Relaxed surfaces of Zr4O9 (P1)

Miller indices refer to the conventional cell with roughly a = 5.2 Å, b = 5.3 Å, c = 5.5 Å, alpha = 90.0°, beta = 99.4°, gamma = 90.0°. A slab's termination, or an adsorbate's site, needn't be the most stable one. Unless it was free, the lattice is the bulk crystal's, which may come from another functional.

A (110) slab (54 O and 24 Zr atoms), relaxed in r2SCAN with the first 32 atoms held:
78
Lattice="5.3933 0 0 -1.6307 14.7919 0 0 0 25.9416" pbc="T T F"
O 5.355 0.104 10.926
O 4.54 7.499 10.926
O 1.564 4.531 11.029
O 0.749 11.927 11.029
O 4.221 4.576 11.147
O 3.405 11.972 11.147
O 4.066 2.314 12.5
O 3.25 9.71 12.5
O 1.348 2.307 12.69
O 0.547 6.318 12.72
O 2.936 6.745 12.695
O 0.533 9.703 12.69
O -0.268 13.714 12.72
O 2.12 14.141 12.695
Zr 0.114 4.056 12.8
Zr -0.701 11.452 12.8
Zr 0.019 0.61 12.985
Zr -0.797 8.006 12.985
O -0.273 5.939 13.869
O -1.088 13.335 13.869
O 1.846 4.364 14.043
O 1.031 11.76 14.043
Zr 2.806 2.494 14.328
Zr 1.991 9.89 14.328
Zr 1.934 6.377 14.484
Zr 1.119 13.772 14.484
O 4.522 3.674 14.573
O 3.706 11.07 14.573
O 1.546 0.705 14.676
O 0.731 8.101 14.676
O 4.203 0.75 14.794
O 3.387 8.146 14.794
O 0.545 0.842 7.049
O 1.818 0.905 7.116
O 0.335 9.304 8.01
O 4.189 6.067 8.93
O 3.326 13.481 8.935
O 1.362 5.996 8.986
O 0.499 13.481 9.03
O 3.881 3.094 9.117
Zr 0.969 0.394 9.213
Zr 0.18 7.608 9.223
O 0.401 10.07 9.208
O 3.184 10.405 9.192
O 1.088 2.519 9.443
Zr 0.038 4.336 9.465
Zr -0.843 11.917 9.453
O 2.663 0.721 10.427
O 1.826 8.1 10.414
Zr 2.85 6.257 10.562
Zr 1.994 13.706 10.579
Zr 2.804 2.774 10.716
Zr 2.071 10.163 10.761
O 3.208 5.85 16.126
O 2.375 13.239 16.107
O 2.909 2.883 16.332
O 0.516 5.983 16.327
O 2.104 10.158 16.334
O -0.31 13.319 16.341
O 0.395 2.425 16.503
Zr -0.767 7.688 16.525
Zr 0.059 0.207 16.581
Zr 4.552 4.235 16.728
Zr 3.79 11.564 16.735
O -0.585 9.751 16.785
O 5.085 2.095 17.757
Zr 1.984 6.098 17.839
O 1.882 0.58 17.899
Zr 1.212 13.409 17.863
Zr 1.9 2.708 17.99
O 0.89 7.95 18.034
Zr 1.059 10.036 17.969
O 3.519 7.379 18.122
O 0.703 4.379 18.223
O 2.891 14.392 18.242
O 2.442 11.604 18.316
O -0.096 11.722 18.294
O 3.218 4.348 18.354
